Relaxed point defects in CaLa2Pd2 (R-3)

Each is one defect in a periodic cell, named by the atoms that it adds and removes. Nearby atoms may have rearranged, and its site needn't be the most stable one. Unless it was free, the lattice is the bulk crystal's, which may come from another functional.

One interstitial H atom (Ca3HLa6Pd6), relaxed in r2SCAN with the lattice free:
16
Lattice="4.5836 2.6464 -11.2655 -4.5837 2.6464 -11.2655 0 0 16.8983" pbc="T T T"
Ca -0.004 5.281 -17.496
Ca -0.004 5.281 -14.078
Ca -0.004 5.281 -10.66
Pd 0.94 2.509 -10.114
La -2.274 2.479 -9.695
La 1.018 3.199 -7.195
Pd -1.715 2.066 -6.775
H -0.004 5.281 -5.628
Pd 1.925 2.192 -4.482
La -1.296 3.355 -4.062
La 1.288 1.914 -1.562
Pd -1.933 3.077 -1.143
Pd 1.707 3.203 1.151
La -1.026 2.07 1.571
La 2.266 2.791 4.071
Pd -0.948 2.761 4.49
